Relaxed structures: Fdd2 Sr3As4(110) on Pnnm FeAs2(101)

1 cell of Sr3As4(110) on 2 of FeAs2(101), with [001] along [10-1]; the film is strained by +2.3% and −0.2% in the plane and −0.5% along its normal. The learned potential PET-MAD placed the film on the substrate, for up to three pairs of terminations. DFT then relaxed up to 6 Å on each side of the interface, with the rest of the substrate held and the rest of the film rigid, and the same atoms of each slab alone.

The interface (104 As, 36 Fe and 24 Sr atoms), relaxed in r2SCAN+rVV10:
164
Lattice="0 5.9724 0 -11.9042 0 0 0 0 60.48" pbc="T T F"
As -11.037 1.219 7.927
As -5.085 1.219 7.927
As -9.796 4.206 7.921
As -3.843 4.206 7.921
Fe -11.843 5.087 8.349
Fe -5.891 5.087 8.349
Fe -8.986 2.101 8.352
Fe -3.034 2.101 8.352
As -6.786 2.955 8.498
As -0.834 2.955 8.498
As -8.092 5.944 8.498
As -2.14 5.944 8.498
As -9.745 2.828 10.365
As -3.793 2.828 10.365
As -11.085 5.809 10.365
As -5.133 5.809 10.365
Fe -8.916 0.652 10.798
Fe -2.964 0.652 10.798
Fe -5.963 3.637 10.8
Fe -0.011 3.637 10.8
As -6.78 1.507 11.203
As -0.828 1.507 11.203
As -8.098 4.496 11.203
As -2.146 4.496 11.203
As -9.746 1.445 12.84
As -3.794 1.445 12.84
As -11.086 4.431 12.84
As -5.134 4.431 12.84
Fe -5.952 2.266 13.289
Fe 0 2.266 13.289
Fe -8.928 5.252 13.289
Fe -2.976 5.252 13.289
As -6.77 0.1 13.737
As -0.818 0.1 13.737
As -8.11 3.087 13.737
As -2.158 3.087 13.737
As -9.746 0.072 15.353
As -3.794 0.072 15.353
As -11.086 3.058 15.353
As -5.134 3.058 15.353
Fe -5.952 0.893 15.802
Fe 0 0.893 15.802
Fe -8.928 3.879 15.802
Fe -2.976 3.879 15.802
As -8.11 1.714 16.25
As -2.158 1.714 16.25
As -6.77 4.7 16.25
As -0.818 4.7 16.25
As -11.086 1.685 17.866
As -5.134 1.685 17.866
As -9.746 4.671 17.866
As -3.794 4.671 17.866
Fe -8.928 2.506 18.315
Fe -2.976 2.506 18.315
Fe -5.952 5.492 18.315
Fe 0 5.492 18.315
As -8.11 0.341 18.763
As -2.158 0.341 18.763
As -6.77 3.327 18.763
As -0.818 3.327 18.763
As -11.086 0.312 20.379
As -5.134 0.312 20.379
As -9.746 3.298 20.379
As -3.794 3.298 20.379
Fe -8.928 1.133 20.828
Fe -2.976 1.133 20.828
Fe -5.952 4.119 20.828
Fe 0 4.119 20.828
As -6.77 1.954 21.276
As -0.818 1.954 21.276
As -8.11 4.94 21.276
As -2.158 4.94 21.276
As -9.746 1.925 22.892
As -3.794 1.925 22.892
As -11.086 4.911 22.892
As -5.134 4.911 22.892
Fe -5.952 2.746 23.34
Fe 0 2.746 23.34
Fe -8.928 5.732 23.34
Fe -2.976 5.732 23.34
As -6.77 0.581 23.789
As -0.818 0.581 23.789
As -8.11 3.567 23.789
As -2.158 3.567 23.789
As -9.754 0.534 25.409
As -3.784 0.532 25.417
As -11.089 3.501 25.407
As -5.132 3.501 25.421
Fe -8.949 4.344 25.835
Fe -11.893 1.375 25.874
Fe -5.929 1.359 25.867
Fe -2.989 4.342 25.883
As -8.104 2.195 26.242
As -6.78 5.158 26.233
As -2.138 2.182 26.306
As -0.826 5.146 26.264
As -9.826 4.968 27.937
As -3.828 4.97 28.017
As -5.044 1.919 28.092
As -11.069 2.029 28.12
Fe -8.865 2.928 28.32
Fe -6.016 5.825 28.292
Fe -0.057 5.822 28.278
Fe -2.9 2.849 28.401
As -8.124 0.754 28.59
As -6.721 3.646 28.63
As -2.137 0.701 28.716
As -0.785 3.746 28.867
As -7.042 5.863 30.542
As -8.141 3.53 30.698
Sr -10.195 0.298 30.8
As -3.186 1.651 30.947
Sr -4.222 4.657 30.959
As -1.27 0.095 31.8
Sr -0.644 3.064 32.647
Sr -6.575 1.692 32.937
As -9.844 1.702 33.532
As -5.726 4.66 33.715
As -11.709 0.075 33.874
Sr -8.756 4.744 34.62
Sr -2.947 0.151 34.684
As -5.944 0.242 35.62
As -2.042 3.209 35.603
Sr -11.127 1.783 36.46
Sr -5.127 3.244 36.509
As -2.419 1.594 37.431
As -8.312 3.085 37.374
As -10.199 4.715 37.428
Sr -7.5 0.106 38.381
Sr -1.548 4.593 38.381
As -0.709 1.583 39.331
As -4.824 4.678 39.346
As -6.725 3.078 39.388
Sr -3.887 1.756 40.304
Sr -9.886 3.248 40.252
As -1.075 3.202 41.161
As -9.082 0.223 41.294
Sr -0.263 0.258 42.201
Sr -6.263 4.77 42.151
As -3.448 0.099 43.065
As -5.335 1.729 43.119
As -9.459 4.58 43.122
Sr -8.588 1.607 44.072
Sr -2.635 3.092 44.072
As -11.864 1.692 45.037
As -7.749 4.569 45.022
As -1.861 0.092 45.08
Sr -5.021 0.261 45.944
Sr -10.927 4.743 45.995
As -8.115 0.216 46.852
As -4.218 3.209 46.986
Sr -1.439 1.77 47.823
Sr -7.294 3.249 47.901
As -4.588 1.549 48.778
As -10.481 3.058 48.786
As -0.417 4.768 48.938
Sr -9.543 0.094 49.625
Sr -3.78 4.531 49.775
As -2.918 1.4 50.699
As -7.063 4.622 50.798
As -9.058 3.114 50.902
Sr -0.4 3.145 51.486
Sr -6.026 1.775 51.614
As -3.301 3.03 52.46

The strained slab of Fdd2 Sr3As4(110) alone (32 As and 24 Sr atoms), relaxed in r2SCAN+rVV10:
56
Lattice="0 5.9724 0 -11.9042 0 0 0 0 34.56" pbc="T T F"
Sr -3.718 4.2 6.552
Sr -9.736 5.378 6.719
As -6.674 4.463 6.956
As -2.969 1.16 7.168
As -0.987 5.599 7.214
As -9.259 2.357 7.362
Sr -6.337 1.3 8.109
Sr -0.411 2.517 8.373
As -5.523 4.153 9.168
As -9.646 1.063 9.35
As -11.748 5.403 9.416
Sr -8.608 4.142 10.097
Sr -2.9 5.819 10.128
As -5.976 5.826 10.942
As -2.062 2.784 11.152
Sr -11.146 1.359 12.01
Sr -5.146 2.82 12.059
As -8.332 2.66 12.923
As -2.438 1.169 12.98
As -10.218 4.291 12.977
Sr -1.568 4.169 13.931
Sr -7.519 5.654 13.931
As -0.728 1.158 14.88
As -6.744 2.653 14.938
As -4.843 4.253 14.895
Sr -9.905 2.823 15.802
Sr -3.906 1.331 15.853
As -1.095 2.777 16.71
As -9.101 5.771 16.844
Sr -6.282 4.345 17.701
Sr -0.282 5.806 17.75
As -3.467 5.646 18.615
As -5.354 1.304 18.669
As -9.478 4.156 18.671
Sr -8.608 1.182 19.622
Sr -2.655 2.667 19.622
As -11.883 1.267 20.587
As -7.768 4.144 20.572
As -1.88 5.639 20.629
Sr -10.946 4.318 21.544
Sr -5.041 5.809 21.493
As -8.134 5.763 22.401
As -4.237 2.784 22.535
Sr -1.458 1.345 23.373
Sr -7.313 2.824 23.451
As -4.607 1.124 24.327
As -10.5 2.633 24.336
As -0.436 4.343 24.487
Sr -9.562 5.641 25.175
Sr -3.799 4.106 25.324
As -2.938 0.975 26.248
As -7.082 4.197 26.348
As -9.077 2.689 26.452
Sr -0.419 2.72 27.035
Sr -6.045 1.351 27.163
As -3.32 2.605 28.009
